Relaxed surfaces of KO2Zr10N9 (R-3m)

Miller indices refer to the conventional cell with roughly a = 3.2 Å, c = 90.3 Å. A slab's termination, or an adsorbate's site, needn't be the most stable one. Unless it was free, the lattice is the bulk crystal's, which may come from another functional.

A (0001) slab (2 K, 18 N, 4 O and 20 Zr atoms), relaxed in r2SCAN:
44
Lattice="3.2464 0 0 0 5.623 0 0 0 45.5598" pbc="T T F"
K 0 0.048 7.83
O 1.623 4.722 9.741
O 0 1.835 9.798
Zr 1.623 0.945 10.942
Zr 0 3.728 10.88
N 1.623 2.827 12.147
N 0 5.599 12.153
Zr 0 1.874 13.503
Zr 1.623 4.679 13.51
N 1.623 0.931 14.863
N 0 3.749 14.861
Zr 1.623 2.808 16.168
Zr 0 5.62 16.177
N 0 1.873 17.484
N 1.623 4.683 17.483
Zr 1.623 0.935 18.804
Zr 0 3.747 18.805
N 1.623 2.811 20.135
N 0 5.621 20.136
Zr 0 1.876 21.463
Zr 1.623 4.686 21.468
N 1.623 0.937 22.78
N 0 3.749 22.78
Zr 1.623 2.811 24.092
Zr 0 5.622 24.096
N 0 1.876 25.424
N 1.623 4.686 25.425
Zr 1.623 0.939 26.756
Zr 0 3.75 26.755
N 0 0.001 28.076
N 1.623 2.815 28.076
Zr 0 1.877 29.383
Zr 1.623 4.69 29.392
N 1.623 0.943 30.697
N 0 3.748 30.699
Zr 0 0.001 32.057
Zr 1.623 2.818 32.05
N 0 1.899 33.406
N 1.623 4.67 33.413
Zr 1.623 0.929 34.618
Zr 0 3.769 34.68
O 0 0.039 35.761
O 1.623 2.775 35.818
K 0 1.826 37.73

A (1 0 -1 22) slab (5 K, 45 N, 10 O and 50 Zr atoms), relaxed in r2SCAN:
110
Lattice="3.2464 0 0 0 36.4015 0 0 0 25.4646" pbc="T T F"
K 1.623 12.386 7.589
O 0 14.918 7.789
N 0 17.817 7.956
N 0 24.252 8.04
N 0 0.731 8.086
N 0 3.948 8.11
N 0 7.169 8.068
Zr 1.623 16.296 8.068
N 0 21.082 8.052
N 0 27.485 8.074
N 0 30.689 8.054
N 0 33.919 8.079
O 0 10.273 8.243
Zr 1.623 19.456 8.22
Zr 1.623 22.673 8.23
Zr 1.623 25.856 8.247
Zr 1.623 29.097 8.243
Zr 1.623 2.346 8.28
Zr 1.623 5.55 8.293
Zr 1.623 8.682 8.304
Zr 1.623 32.297 8.258
Zr 1.623 35.524 8.264
O 1.623 16.239 10.129
K 0 14.017 10.284
Zr 0 17.867 10.302
Zr 0 0.725 10.443
Zr 0 10.377 10.448
N 1.623 19.399 10.413
Zr 0 20.988 10.417
N 1.623 22.627 10.4
Zr 0 24.258 10.408
N 1.623 25.859 10.437
Zr 0 27.455 10.421
N 1.623 29.07 10.428
Zr 0 30.691 10.417
N 1.623 32.303 10.446
Zr 0 33.91 10.432
N 1.623 2.338 10.465
Zr 0 3.937 10.465
N 1.623 5.552 10.477
Zr 0 7.213 10.458
N 1.623 8.843 10.475
N 1.623 35.514 10.452
O 1.623 11.903 10.574
O 0 17.856 12.581
Zr 1.623 19.387 12.614
N 0 0.725 12.744
Zr 1.623 2.334 12.743
Zr 1.623 8.796 12.746
N 0 10.465 12.719
K 1.623 15.7 12.732
N 0 20.936 12.746
Zr 1.623 22.604 12.718
N 0 24.233 12.702
Zr 1.623 25.838 12.706
N 0 27.452 12.709
Zr 1.623 29.066 12.721
N 0 30.676 12.721
Zr 1.623 32.293 12.724
N 0 33.901 12.732
Zr 1.623 35.509 12.741
N 0 3.949 12.755
Zr 1.623 5.563 12.759
N 0 7.168 12.763
Zr 1.623 12.013 12.85
O 0 13.545 12.883
O 1.623 19.498 14.89
Zr 0 0.71 15.047
N 1.623 2.331 15.036
Zr 0 3.946 15.044
N 1.623 5.542 15.028
Zr 0 10.413 15.048
Zr 0 21.024 15.016
N 1.623 22.558 14.99
Zr 0 24.188 15.006
N 1.623 25.849 14.987
Zr 0 27.464 14.999
N 1.623 29.063 15
Zr 0 30.676 15.022
N 1.623 32.288 15.012
Zr 0 33.892 15.032
N 1.623 35.499 15.019
Zr 0 7.142 15.057
N 1.623 8.774 15.064
N 1.623 12.002 15.051
Zr 0 13.534 15.163
K 0 17.383 15.181
O 1.623 15.162 15.336
Zr 1.623 2.304 17.222
Zr 1.623 5.545 17.218
Zr 1.623 8.728 17.234
Zr 1.623 11.945 17.244
O 0 21.128 17.222
Zr 1.623 22.719 17.16
Zr 1.623 25.851 17.171
Zr 1.623 29.055 17.185
Zr 1.623 32.279 17.201
Zr 1.623 35.505 17.207
N 0 0.712 17.411
N 0 3.916 17.39
N 0 7.149 17.425
N 0 10.318 17.412
Zr 1.623 15.104 17.397
N 0 24.232 17.396
N 0 27.452 17.355
N 0 30.67 17.378
N 0 33.883 17.385
N 0 13.584 17.509
O 0 16.483 17.675
K 1.623 19.015 17.875

A (1 0 -1 10) slab (4 K, 36 N, 8 O and 40 Zr atoms), relaxed in r2SCAN:
88
Lattice="3.2464 0 0 0 31.4296 0 0 0 29.6227" pbc="T T F"
N 0 4.374 8.04
Zr 1.623 5.604 8.397
O 1.623 30.534 8.477
N 0 7.229 8.846
K 1.623 28.024 8.867
Zr 0 0.197 9.132
N 1.623 1.723 9.534
Zr 1.623 8.665 9.491
Zr 0 3.324 9.835
N 0 10.228 9.795
N 1.623 4.884 10.445
Zr 1.623 11.654 10.447
N 0 13.231 10.798
Zr 0 6.43 11.045
O 0 31.207 11.085
Zr 1.623 14.694 11.398
N 1.623 7.91 11.552
Zr 1.623 1.181 11.75
N 0 16.248 11.734
Zr 0 23.234 11.711
Zr 0 9.43 12.03
N 1.623 24.707 12.043
N 0 2.627 12.093
Zr 1.623 17.732 12.342
N 1.623 10.996 12.487
Zr 0 26.108 12.65
Zr 1.623 4.116 12.69
N 0 19.273 12.72
Zr 0 12.494 13.066
Zr 1.623 20.791 13.138
N 0 5.695 13.183
O 1.623 27.514 13.192
K 0 29.64 13.218
N 1.623 14.06 13.419
N 0 22.363 13.725
O 1.623 0.48 13.848
Zr 1.623 7.221 13.752
Zr 0 15.561 14.006
Zr 1.623 23.9 14.242
Zr 0 1.929 14.304
N 0 8.731 14.285
N 1.623 17.132 14.381
Zr 1.623 10.274 14.658
N 0 25.508 14.727
N 1.623 3.407 14.896
Zr 0 18.64 14.964
N 0 11.783 15.242
N 1.623 20.184 15.338
Zr 1.623 26.986 15.319
Zr 0 5.015 15.381
Zr 1.623 13.354 15.616
O 0 28.435 15.775
N 1.623 6.551 15.897
Zr 0 21.694 15.871
N 0 14.854 16.204
O 0 1.4 16.431
N 1.623 23.22 16.44
K 1.623 30.705 16.405
Zr 0 8.124 16.485
Zr 1.623 16.421 16.557
N 1.623 9.642 16.902
Zr 0 24.798 16.933
Zr 1.623 2.807 16.973
N 0 17.919 17.136
Zr 0 11.183 17.281
N 1.623 26.288 17.53
N 0 4.208 17.58
Zr 1.623 19.485 17.593
Zr 1.623 5.68 17.912
N 1.623 12.666 17.888
Zr 0 27.733 17.873
N 0 21.005 18.07
Zr 0 14.221 18.225
O 1.623 29.137 18.538
Zr 1.623 22.485 18.578
N 1.623 15.684 18.825
Zr 0 17.261 19.176
N 0 24.031 19.178
N 1.623 18.686 19.828
Zr 1.623 25.59 19.787
Zr 0 20.249 20.132
N 0 27.192 20.089
Zr 1.623 28.718 20.491
K 0 0.891 20.756
N 1.623 21.685 20.777
O 0 29.81 21.146
Zr 0 23.31 21.226
N 1.623 24.541 21.582
